Relaxed point defects in BiIn3Te2 (I4/mmm)

Each is one defect in a periodic cell, named by the atoms that it adds and removes. Nearby atoms may have rearranged, and its site needn't be the most stable one. Unless it was free, the lattice is the bulk crystal's, which may come from another functional.

One interstitial H atom (Bi8HIn24Te16), relaxed in r2SCAN+rVV10 with the lattice free:
49
Lattice="-8.8697 0.0409 0 -8.8287 -8.8121 0 -17.6576 -17.624 18.3546" pbc="T T T"
Bi -8.781 -8.735 0.018
Bi -13.524 -8.644 0.018
In -11.125 -6.704 0.018
In -6.616 -6.363 0.018
Bi -8.901 -4.502 0.018
Bi -13.177 -4.347 0.018
In -6.686 -2.276 0.018
In -10.732 -2.204 0.018
H -3.515 -1.355 0.018
Te -15.477 -11.022 3.136
Te -11.046 -11.017 3.112
In -17.695 -8.789 3.087
In -13.265 -8.818 3.089
Te -15.493 -6.59 3.148
Te -11.068 -6.622 3.141
In -13.283 -4.387 3.082
In -8.861 -4.413 3.099
Te -22.113 -13.189 6.074
Te -17.699 -13.214 6.083
In -19.91 -10.981 6.127
In -15.484 -11.019 6.131
Te -17.703 -8.787 6.078
Te -13.277 -8.812 6.074
In -11.069 -6.611 6.135
In -6.633 -6.612 6.133
In -22.108 -17.619 9.196
Bi -19.898 -15.422 9.196
Bi -15.464 -15.431 9.196
In -22.119 -13.193 9.196
In -17.695 -13.208 9.196
Bi -19.916 -10.988 9.196
Bi -15.48 -11.012 9.196
In -17.705 -8.79 9.196
In -28.739 -19.793 12.264
In -24.312 -19.831 12.261
Te -26.532 -17.599 12.313
Te -22.106 -17.624 12.317
In -19.898 -15.423 12.257
In -15.462 -15.424 12.258
Te -22.113 -13.189 12.318
Te -17.699 -13.214 12.309
Te -24.322 -15.402 15.243
In -30.941 -22.011 15.309
In -26.519 -22.037 15.293
Te -24.306 -19.834 15.256
Te -19.875 -19.829 15.279
In -26.524 -17.601 15.305
In -22.094 -17.63 15.302
Te -19.897 -15.434 15.25

One interstitial He atom (Bi12HeIn36Te24), relaxed in r2SCAN+rVV10 with the lattice free:
73
Lattice="8.7234 -8.7241 0 -2.2842 -11.0085 -9.2732 -4.1551 30.7411 0" pbc="T T T"
He 0.074 10.989 -7.679
In 2.102 -10.978 -6.213
In 2.151 -6.559 -6.214
In -2.229 -2.222 -6.231
In 2.152 -2.204 -6.214
In -2.191 2.183 -6.231
In 2.201 2.215 -6.213
In -2.144 6.584 -6.206
In 2.222 6.614 -6.208
In -2.208 10.948 -6.189
In 2.357 11.03 -6.189
In -2.074 15.364 -6.208
In 2.293 15.394 -6.206
Te 4.314 -8.76 -6.129
Te -0.048 -4.4 -6.129
Te 4.352 -4.363 -6.129
Te -0.01 -0.003 -6.129
Te 4.369 0.011 -6.122
Te 0.021 4.387 -6.121
Te 4.409 4.442 -6.128
Te 0.05 8.729 -6.079
Te 0.098 13.249 -6.079
Te -4.261 17.536 -6.128
Te 0.128 17.592 -6.121
Te -4.22 21.968 -6.122
Te 6.496 -10.937 -3.205
Te 2.132 -6.576 -3.196
Te 6.531 -6.55 -3.205
Te 2.172 -2.186 -3.196
Te 2.215 2.217 -3.197
Te -2.163 6.565 -3.177
Te 2.243 6.606 -3.178
Te -2.119 10.972 -3.171
Te 2.268 11.007 -3.171
Te -2.095 15.372 -3.178
Te 2.311 15.413 -3.177
Te -2.066 19.761 -3.197
In 4.308 -8.761 -3.116
In -0.044 -4.399 -3.1
In 4.348 -4.363 -3.1
In -0.004 -0.002 -3.116
In 4.381 0.026 -3.094
In 0.026 4.394 -3.096
In 4.422 4.432 -3.1
In 0.056 8.787 -3.102
In 4.45 8.823 -3.1
In 0.092 13.191 -3.102
In 4.491 13.229 -3.094
In 0.122 17.584 -3.096
In 6.549 -6.502 -0.096
Bi 0.042 0.004 -0.065
In 2.323 19.756 -0.096
Bi 0.106 21.974 -0.065
Bi 4.341 -4.356 -0.015
In 2.174 -2.184 -0.024
In 6.559 -2.155 -0.014
Bi 4.397 0.04 -0.016
In 2.2 2.21 -0.026
In 6.607 2.254 -0.021
Bi 0.045 4.417 -0.013
Bi 4.406 4.414 -0.017
In 2.258 6.627 -0.023
In 6.614 6.627 -0.023
Bi 0.055 8.785 -0.029
Bi 4.466 8.84 -0.017
In 2.265 11.001 -0.021
Bi 0.094 13.194 -0.029
Bi 4.475 13.214 -0.016
In 2.313 15.41 -0.014
Bi 0.103 17.562 -0.013
Bi 4.531 17.61 -0.015
In -2.051 19.769 -0.026
In -2.026 24.162 -0.024

One interstitial Al atom (AlBi12In36Te24), relaxed in r2SCAN+rVV10 with the lattice free:
73
Lattice="8.7856 -8.7975 0 11.0618 2.2797 -9.2564 30.9091 -4.2382 0" pbc="T T T"
Bi 41.952 -6.361 -9.251
Bi 41.967 -1.983 -9.251
In 39.725 -8.567 -9.239
In 48.536 -8.595 -9.236
In 44.169 -8.547 -9.236
Bi 28.559 -6.49 -9.218
Bi 33.236 -6.413 -9.218
In 22.07 -4.336 -9.239
Bi 19.83 -2.172 -9.227
Bi 24.298 -2.089 -9.24
Bi 28.712 -2.017 -9.24
Bi 33.179 -1.933 -9.227
In 30.981 -4.044 -9.078
In 22.028 -0.061 -9.078
In 46.304 -10.763 -6.18
In 19.862 -6.566 -6.191
In 24.304 -6.47 -6.189
In 37.491 -6.433 -6.189
In 11.024 -2.099 -6.191
In 15.491 -2.14 -6.18
In 24.295 -2.1 -6.157
In 28.715 -2.006 -6.157
In 41.935 -10.778 -6.141
Te 26.481 -8.697 -6.099
Te 30.886 -8.684 -6.065
Te 35.274 -8.641 -6.118
Te 39.727 -8.586 -6.084
In 28.724 -6.464 -6.128
In 33.071 -6.439 -6.128
Te 17.667 -4.354 -6.076
Te 13.219 -4.311 -6.076
Te 22.068 -4.318 -6.084
Te 26.521 -4.262 -6.118
Te 30.909 -4.219 -6.065
Te 35.314 -4.206 -6.099
In 19.86 -2.125 -6.141
Te 8.808 0.061 -6.137
Te 13.293 0.071 -6.137
In 22.372 -8.665 -3.183
Te 15.379 -6.513 -3.151
Te 19.881 -6.524 -3.159
Te 37.438 -6.457 -3.158
Te 24.357 -6.446 -3.158
Te 15.507 -2.152 -3.151
Te 11.005 -2.141 -3.159
In 8.514 0 -3.183
Te 37.495 -10.827 -3.143
Te 41.906 -10.781 -3.129
In 26.533 -8.701 -3.086
In 35.243 -8.68 -3.096
In 39.669 -8.614 -3.057
Te 28.704 -6.458 -3.139
Te 33.091 -6.445 -3.139
In 17.66 -4.361 -3.058
In 13.226 -4.304 -3.058
In 22.126 -4.289 -3.057
In 26.552 -4.224 -3.096
In 35.262 -4.202 -3.086
Te 19.888 -2.122 -3.129
Te 24.3 -2.076 -3.143
In 30.874 -8.684 -3.048
In 30.921 -4.219 -3.048
Al 19.836 -8.731 -1.537
Bi 13.254 -8.766 -0.01
Bi 26.417 -8.696 -0.01
Bi 35.298 -8.649 -0.002
In 15.433 -6.493 -0.016
In 28.666 -6.476 -0.006
In 24.292 -6.409 -0.002
Bi 26.497 -4.254 -0.002
In 6.593 -2.256 -0.002
In 2.22 -2.189 -0.006
In 15.453 -2.172 -0.016

One interstitial Li atom (Bi12In36LiTe24), relaxed in r2SCAN+rVV10 with the lattice free:
73
Lattice="8.7354 -8.7284 0 -2.2965 -11.0238 -9.2748 -4.1425 30.776 0" pbc="T T T"
Bi 2.081 -15.384 -9.269
In 4.292 -13.187 -9.268
In -0.076 -8.818 -9.264
In 4.34 -8.756 -9.269
Bi -2.281 -6.656 -9.262
Bi 2.157 -6.598 -9.263
In 4.361 -4.376 -9.269
Bi -2.191 2.195 -9.263
Bi 2.247 2.253 -9.262
In 0.042 4.415 -9.264
Bi 2.263 6.63 -9.252
In -4.326 8.783 -9.268
Bi -2.116 10.981 -9.269
Bi 2.296 11.014 -9.252
In -4.273 13.191 -9.253
In 0.097 13.182 -9.253
Bi -2.277 -2.233 -9.231
Bi 2.243 -2.171 -9.231
In -0.064 -4.501 -9.144
In 0.029 0.097 -9.144
In 2.128 -10.971 -6.201
In 2.147 -6.602 -6.178
In -2.21 -2.221 -6.165
In 2.175 -2.182 -6.165
In -2.181 2.199 -6.178
In 2.232 2.232 -6.177
In -2.162 6.568 -6.201
In 2.259 6.645 -6.182
In -2.122 10.999 -6.19
In 2.299 11 -6.182
In -2.055 15.374 -6.19
In 2.327 15.413 -6.177
Te 4.343 -8.767 -6.105
Te -0.033 -4.408 -6.078
Te 4.358 -4.365 -6.105
Te -0.001 0.005 -6.078
Te 4.406 0.039 -6.099
Te 0.04 4.406 -6.098
Te 4.44 4.452 -6.093
Te 0.064 8.807 -6.119
Te 0.119 13.192 -6.093
Te -4.24 17.566 -6.119
Te 0.153 17.605 -6.099
Te -4.216 21.967 -6.098
Te 6.521 -10.947 -3.153
Te 2.145 -6.595 -3.154
Te 6.556 -6.536 -3.154
Te 2.181 -2.184 -3.153
Te 6.536 -2.179 -3.167
Te 2.212 2.231 -3.155
Te 2.238 6.58 -3.188
Te -2.138 11.009 -3.159
Te 2.32 11.064 -3.188
Te -2.039 15.364 -3.159
Te 2.347 15.413 -3.155
Te -1.978 19.824 -3.167
In 4.384 -8.722 -3.078
In 4.317 -4.409 -3.078
In 4.368 0.043 -3.079
In 0.035 4.418 -3.067
In 4.42 4.47 -3.064
In -0.159 8.752 -3.137
In 4.718 8.892 -3.137
In 0.139 13.174 -3.064
In 4.524 13.226 -3.067
In 0.191 17.602 -3.079
In 0.008 0.011 -3.044
In -4.185 26.361 -3.044
Li 2.279 8.822 -1.664
In 2.198 -2.178 0
Bi 4.421 0.04 -0.001
Bi 0.138 17.604 -0.001
In 2.361 19.822 0

One interstitial N atom (Bi12In36NTe24), relaxed in r2SCAN+rVV10 with the lattice free:
73
Lattice="8.7255 -8.7857 -0.064 10.9911 2.2132 -9.2514 30.6945 -4.239 -0.0518" pbc="T T T"
In 39.516 -4.2 -9.213
Bi 28.506 -5.528 -8.832
In 37.263 -6.49 -6.355
In 46.037 -10.866 -6.279
Te 30.604 -8.659 -6.253
In 24.107 -6.552 -6.266
In 32.847 -6.495 -6.27
In 41.655 -6.469 -6.333
Te 26.317 -8.721 -6.248
Te 35.037 -8.672 -6.207
Te 39.464 -8.677 -6.218
In 19.702 -6.591 -6.235
Te 17.541 -4.378 -6.157
Te 21.907 -4.369 -6.174
Te 35.069 -4.291 -6.196
In 15.339 -2.199 -6.24
In 19.739 -2.151 -6.227
In 24.098 -2.109 -6.216
In 28.495 -2.109 -6.227
In 32.905 -2.088 -6.224
Te 13.165 -4.412 -6.147
Te 26.249 -4.263 -6.061
Te 30.726 -4.243 -6.09
Te 8.789 -0.048 -6.101
Te 13.175 0.007 -6.146
In 28.423 -6.582 -6.043
Te 37.256 -6.507 -3.364
Te 37.235 -10.873 -3.258
Te 41.675 -10.86 -3.262
Te 10.994 -2.237 -3.29
In 21.9 -8.788 -3.188
In 26.272 -8.764 -3.235
In 30.627 -8.716 -3.238
In 35.024 -8.714 -3.187
In 39.451 -8.689 -3.197
Te 15.409 -6.706 -3.169
Te 19.648 -6.666 -3.178
Te 24.079 -6.568 -3.233
Te 32.856 -6.504 -3.243
In 35.072 -4.311 -3.175
Te 15.369 -2.179 -3.215
Te 19.735 -2.159 -3.217
Te 24.075 -2.094 -3.202
Te 28.468 -6.483 -3.136
In 13.182 -4.423 -3.125
In 17.521 -4.416 -3.133
In 21.912 -4.368 -3.144
In 26.252 -4.296 -3.103
In 30.718 -4.269 -3.118
In 8.773 -0.159 -2.947
N 17.477 -9.518 -0.862
In 6.947 -1.995 -0.281
In 10.584 -1.925 -0.27
In 24.096 -10.862 -0.108
In 37.229 -10.85 -0.115
In 28.466 -10.826 -0.127
In 33.062 -10.653 -0.101
Bi 13.238 -8.909 -0.097
Bi 8.793 -8.77 -0.075
Bi 21.751 -8.814 -0.098
Bi 30.647 -8.657 -0.134
Bi 26.246 -8.639 -0.15
In 11.041 -6.6 -0.07
In 24.051 -6.47 -0.088
In 32.879 -6.47 -0.09
In 14.934 -6.416 -0.133
In 20.07 -6.263 -0.132
Bi 8.811 -4.405 -0.052
Bi 4.49 -4.276 -0.062
Bi 26.32 -4.256 -0.055
Bi 17.603 -4.157 -0.054
Bi 13.079 -4.167 -0.042
Bi 22.089 -4.074 -0.05

One interstitial C atom (Bi12CIn36Te24), relaxed in r2SCAN+rVV10 with the lattice free:
73
Lattice="8.7411 -8.7778 0.076 -2.2573 -10.9648 -9.1771 30.7244 -4.2592 0.0584" pbc="T T T"
In 26.249 -17.459 -8.979
Bi 6.547 -11.906 -8.654
In 6.529 -15.312 -6.079
In 10.945 -15.337 -6.06
In 15.296 -15.285 -6.081
In 19.696 -15.258 -6.091
In 24.076 -15.207 -6.117
In 28.485 -15.2 -6.135
In 2.168 -10.938 -6.126
In 10.925 -10.891 -6.118
In 15.331 -10.857 -6.075
In 19.693 -10.824 -6.066
Te 4.426 -8.788 -6.132
In 32.84 -19.604 -6.005
Te 17.444 -17.504 -6.043
Te 21.873 -17.443 -5.986
Te 30.665 -17.404 -5.984
Te 13.128 -13.072 -6.013
Te 17.502 -13.06 -6.007
Te 21.859 -13.033 -6.001
Te 26.279 -13.013 -6.012
Te 30.709 -13.013 -6.006
Te 35.011 -17.456 -5.86
Te 26.26 -17.396 -5.895
Te 8.802 -13.188 -5.904
In 6.593 -10.881 -5.867
Te 28.514 -15.161 -3.168
Te 15.29 -6.41 -3.229
Te 10.943 -10.884 -3.084
Te 24.056 -10.838 -3.055
Te 28.513 -10.821 -3.059
In 4.401 -8.737 -3.089
In 8.75 -8.691 -3.085
Te 2.224 -6.574 -3.11
Te 6.564 -6.507 -3.144
Te 10.924 -6.488 -3.142
Te 32.896 -15.191 -3.038
In 13.128 -13.071 -2.985
In 17.512 -13.032 -2.994
In 21.849 -13.029 -2.972
In 26.287 -13.013 -2.991
In 30.719 -12.991 -2.988
Te 15.372 -10.801 -3.028
Te 19.645 -10.767 -3.021
In 13.126 -8.658 -3.04
In 26.286 -8.658 -2.971
In 21.933 -8.604 -3.039
In 0.042 -4.377 -3.023
Te 37.288 -15.228 -2.906
In 17.528 -8.506 -2.827
C 17.548 -7.91 -0.663
In 15.697 -6.736 -0.153
In 19.38 -6.677 -0.17
Bi 8.776 -8.791 0.016
Bi 13.242 -8.668 0.046
Bi 21.837 -8.569 0.047
In 6.551 -6.603 0.018
In 10.966 -6.571 0.039
In 24.12 -6.443 0.041
Bi 8.715 -4.505 0.008
Bi 13.305 -4.537 0.032
Bi 21.788 -4.426 0.009
Bi 26.368 -4.261 0.014
Bi 17.532 -4.205 0.018
In 6.247 -2.4 -0.039
In 11.38 -2.3 -0.041
In 2.252 -2.158 -0.015
In 32.693 -11.06 0.104
In 24.019 -10.841 0.087
In 28.508 -10.833 0.086
Bi 34.922 -8.821 0.088
Bi 26.264 -8.659 0.086
Bi 30.701 -8.668 0.091

One interstitial O atom (Bi12In36OTe24), relaxed in r2SCAN+rVV10 with the lattice free:
73
Lattice="8.7619 -8.7168 0.0001 -2.2972 -11.0036 -9.2412 -4.1674 30.724 0" pbc="T T T"
In 6.56 -15.284 -6.174
In 2.185 -10.912 -6.182
In 2.149 -6.566 -6.176
In -2.215 -2.195 -6.193
In 2.293 -2.169 -6.198
In -2.102 2.201 -6.17
In 2.237 2.22 -6.184
In -2.159 6.569 -6.171
In 2.309 6.678 -6.168
In -2.082 11.019 -6.155
In 2.324 10.968 -6.166
In -2.04 15.339 -6.177
Te 4.369 -8.686 -6.113
Te 4.44 -4.421 -6.083
Te 0.002 -4.328 -6.118
Te 0.039 -0.042 -6.138
Te 4.49 0.106 -6.078
Te 0.079 4.433 -6.087
Te 4.43 4.441 -6.101
Te 0.06 8.793 -6.084
Te 0.187 13.183 -6.091
Te -4.219 17.551 -6.075
Te 0.136 17.566 -6.098
Te -4.249 21.928 -6.09
Te 6.524 -10.927 -3.171
Te 2.133 -6.563 -3.154
Te 6.652 -6.538 -3.165
Te 2.246 -2.169 -3.18
Te 2.215 2.208 -3.166
Te -2.161 6.562 -3.157
Te -2.024 15.299 -3.172
Te 2.376 15.437 -3.168
Te -1.974 19.827 -3.178
In 4.383 -8.702 -3.101
In 4.424 -4.382 -3.078
In 0.012 -4.326 -3.087
In 0.027 -0.036 -3.09
In 4.482 0.092 -3.073
In 0.095 4.437 -3.081
In 4.446 4.438 -3.079
Te 2.299 6.675 -3.137
In 0.083 8.809 -3.062
In 4.59 8.834 -3.058
Te -2.096 11.034 -3.143
Te 2.336 10.962 -3.117
In 0.196 13.204 -3.085
In 0.138 17.572 -3.084
In -4.228 21.94 -3.071
In 6.654 -6.451 -0.007
In 6.351 -2.269 -0.007
Bi 4.277 0.053 -0.007
In 2.02 2.136 -0.007
In 6.433 2.369 -0.007
Bi -0.035 4.447 -0.007
Bi 4.153 4.486 -0.007
In 6.603 6.268 -0.007
In 2.058 6.833 -0.007
Bi -0.336 8.745 -0.007
O 3.001 8.767 -0.007
Bi 5.176 8.849 -0.007
In 2.055 10.686 -0.007
Bi 4.309 13.001 -0.007
Bi 0.142 13.137 -0.007
In 2.302 15.384 -0.007
Bi 0.007 17.515 -0.007
Bi 4.454 17.612 -0.007
In 2.193 19.717 -0.007
In -1.871 20.078 -0.007
Bi 4.475 21.895 -0.007
Bi 0.273 22.136 -0.007
In -2.231 24.003 -0.007
Bi 0.052 26.258 -0.007
In -2.011 28.537 -0.007

One interstitial Cl atom (Bi12ClIn36Te24), relaxed in r2SCAN+rVV10 with the lattice free:
73
Lattice="8.7424 -8.8335 0.0001 11.0986 2.3792 -9.1957 30.9396 -4.0749 0" pbc="T T T"
In 39.623 -8.885 -9.192
In 44.249 -8.299 -9.192
Bi 20.068 -6.309 -9.191
Bi 24.351 -6.333 -9.192
Bi 28.847 -6.324 -9.192
Bi 33.221 -6.307 -9.192
Bi 36.466 -6.289 -9.192
Cl 39.35 -6.281 -9.192
Bi 42.475 -5.832 -9.192
In 26.556 -4.217 -9.192
In 17.949 -4.078 -9.192
In 22.082 -4.134 -9.192
In 31.095 -4.076 -9.192
In 40.094 -3.621 -9.192
In 35.649 -3.505 -9.192
Bi 24.264 -2.08 -9.192
Bi 28.72 -2.057 -9.192
Bi 15.654 -2.029 -9.192
Bi 20.012 -1.832 -9.192
Bi 33.281 -1.757 -9.192
Bi 37.853 -1.523 -9.192
In 26.437 -0.108 -9.192
In 13.59 0.325 -9.192
In 17.778 0.293 -9.192
In 22.288 0.303 -9.192
In 37.448 -6.237 -6.191
In 41.913 -6.199 -6.185
In 46.331 -10.577 -6.127
Te 39.698 -8.418 -6.13
In 19.796 -6.494 -6.119
In 24.226 -6.372 -6.1
In 28.633 -6.398 -6.114
In 33.13 -6.28 -6.117
Te 13.188 -4.326 -6.087
Te 17.666 -4.233 -6.067
Te 22.019 -4.165 -6.053
Te 26.507 -4.141 -6.056
Te 30.925 -4.102 -6.063
Te 39.756 -3.975 -6.106
Te 35.31 -3.93 -6.077
In 15.377 -2.105 -6.135
In 19.853 -1.952 -6.102
In 24.279 -1.95 -6.096
In 28.732 -1.885 -6.111
In 33.095 -1.837 -6.12
Te 26.399 -8.614 -6.033
Te 35.237 -8.569 -6.043
Te 30.878 -8.542 -6.019
Te 13.302 0.197 -6.049
Te 37.498 -6.235 -3.155
Te 11.037 -2.088 -3.168
Te 37.507 -10.687 -3.121
Te 41.86 -10.619 -3.134
In 22.031 -8.659 -3.071
In 35.218 -8.559 -3.053
In 39.694 -8.406 -3.085
Te 15.408 -6.52 -3.132
Te 19.826 -6.481 -3.124
Te 28.657 -6.354 -3.082
Te 24.211 -6.309 -3.11
Te 33.143 -6.257 -3.138
In 13.18 -4.329 -3.091
In 17.634 -4.264 -3.077
In 21.996 -4.216 -3.067
In 26.49 -4.123 -3.06
In 30.895 -4.115 -3.069
In 35.325 -3.992 -3.088
Te 15.396 -2.115 -3.145
Te 19.857 -1.964 -3.058
Te 24.286 -1.947 -3.1
In 8.792 0.057 -3.073
In 26.349 -8.616 -2.996
In 30.814 -8.578 -3.002

One interstitial F atom (Bi12FIn36Te24), relaxed in r2SCAN+rVV10 with the lattice free:
73
Lattice="8.7819 -8.7322 0 -2.3126 -11.0326 -9.2259 -4.1566 30.7974 0" pbc="T T T"
In 2.118 -10.987 -6.164
In -2.228 2.214 -6.157
In 2.289 2.278 -6.162
In -2.117 6.634 -6.157
In 2.288 6.639 -6.172
In -2.126 10.976 -6.156
In 2.308 11.145 -6.228
In -2.074 15.487 -6.152
Te 4.358 -8.803 -6.085
Te 0.003 -8.739 -6.069
In 2.208 -6.552 -6.13
Te -0.04 -4.427 -6.065
Te 4.377 -4.295 -6.078
In -2.17 -2.182 -6.144
In 2.138 -2.161 -6.14
Te 4.415 0.017 -6.079
Te 0.024 4.389 -6.093
Te 0.139 8.849 -6.126
Te -4.256 13.202 -6.108
Te 0.04 13.275 -6.074
In 2.332 15.419 -6.145
Te -4.334 17.634 -6.142
Te 0.198 17.658 -6.076
Te 0 0.052 -6.049
Te 6.509 -6.489 -3.159
Te 2.315 2.294 -3.163
Te -2.115 6.625 -3.156
Te 2.272 6.605 -3.167
Te 2.313 11.085 -3.184
Te -2.093 15.469 -3.155
Te -2.054 19.782 -3.153
Te 6.608 -10.916 -3.106
Te 2.213 -6.563 -3.124
In -0.024 -4.394 -3.061
In 4.395 -4.278 -3.08
Te 2.135 -2.13 -3.091
In 4.43 0.045 -3.068
In 0.019 4.386 -3.087
In 4.521 4.481 -3.102
In 0.143 8.851 -3.088
In 4.45 8.872 -3.093
Te -2.111 10.962 -3.147
In 0.085 13.247 -3.076
Te 2.337 15.421 -3.14
In 0.195 17.666 -3.075
In -4.18 22.043 -3.07
In 0.186 22.009 -3.076
In -0.005 0.112 -3.005
Bi 4.452 -4.301 -0.003
In 6.693 -2.208 -0.003
Bi 4.307 -0.216 -0.003
Bi 0.046 1.03 -0.003
In 6.584 2.038 -0.003
In 2.718 2.344 -0.003
Bi 0.09 4.299 -0.003
Bi 4.676 4.535 -0.003
In 2.289 6.47 -0.003
Bi 0.117 8.677 -0.003
Bi 4.405 8.745 -0.003
In 2.317 11.02 -0.003
Bi 0.02 13.058 -0.003
Bi 4.558 13.141 -0.003
In 2.237 15.207 -0.003
In -2 15.471 -0.003
Bi 4.546 17.338 -0.003
Bi 0.152 17.525 -0.003
In -2.155 19.592 -0.003
In 2.479 19.593 -0.003
F 4.536 20.608 -0.003
Bi 0.194 21.704 -0.003
In -1.915 24.034 -0.003
In 1.933 24.096 -0.003
In -2.18 28.35 -0.003

One interstitial B atom (BBi12In36Te24), relaxed in r2SCAN+rVV10 with the lattice free:
73
Lattice="8.7226 -8.8123 0.0735 -2.2648 -11.0225 -9.1637 30.6953 -4.2398 0.0413" pbc="T T T"
Bi 15.031 -20.018 -9.076
Bi 19.818 -19.918 -9.073
In 26.181 -17.521 -9.101
Bi 28.383 -15.301 -9.108
In -0.025 -13.163 -9.134
In 17.392 -18.387 -8.686
In 6.503 -15.383 -6.068
In 10.913 -15.371 -6.09
In 15.342 -15.4 -6.128
In 19.614 -15.368 -6.138
In 24.033 -15.304 -6.07
In 28.427 -15.217 -6.062
In 2.129 -10.999 -6.109
In 15.319 -10.91 -6.092
In 19.688 -10.882 -6.081
Te -0.043 -8.782 -6.091
Te 4.354 -8.778 -6.054
In 32.738 -19.682 -6.031
Te 21.838 -17.525 -5.985
Te 34.952 -17.489 -5.957
Te 8.725 -13.172 -6.015
Te 13.172 -13.216 -6.031
Te 17.483 -13.119 -6.002
Te 21.81 -13.135 -6.025
Te 26.222 -13.048 -6.045
In 6.454 -11.044 -6.048
In 10.998 -10.996 -6.048
Te 8.751 -8.831 -5.966
Te 26.235 -17.478 -5.912
Te 30.587 -17.441 -5.9
Te 32.84 -15.229 -3.062
In 26.134 -12.98 -3.085
In 30.762 -12.93 -3.09
Te 15.305 -10.927 -3.078
Te 19.687 -10.874 -3.064
Te 24.002 -10.857 -3.091
Te 28.457 -10.839 -3.081
Te 6.586 -6.582 -3.146
Te 10.913 -6.555 -3.146
Te 2.205 -6.549 -3.145
Te 15.3 -6.494 -3.128
In -0.023 -4.382 -3.06
In 13.176 -13.149 -3.006
In 17.499 -13.108 -2.993
In 21.825 -13.104 -3.005
Te 6.513 -11.006 -3.044
Te 10.949 -10.988 -3.045
In 4.375 -8.764 -3.036
In 13.122 -8.71 -3.033
In 17.524 -8.629 -2.962
In 21.856 -8.566 -2.957
In 26.262 -8.649 -3.015
In 8.751 -8.788 -2.931
Te 28.421 -15.109 -2.831
B 19.746 -5.499 -0.77
Bi 17.717 -4.404 -0.097
Bi 21.736 -4.333 -0.117
In 6.521 -6.632 -0.007
In 10.91 -6.642 -0.012
In 15.456 -6.545 0.025
In 23.987 -6.454 0.019
Bi 8.737 -4.434 0.008
Bi 13.21 -4.437 0.002
Bi 26.231 -4.305 0.013
In 6.408 -2.373 0.009
In 15.444 -2.264 -0.033
In 10.986 -2.237 -0.001
In 32.798 -10.889 0.054
In 28.477 -10.714 0.09
Bi 13.166 -8.771 0.059
Bi 26.184 -8.684 0.065
Bi 34.973 -8.743 0.055
Bi 30.73 -8.611 0.074
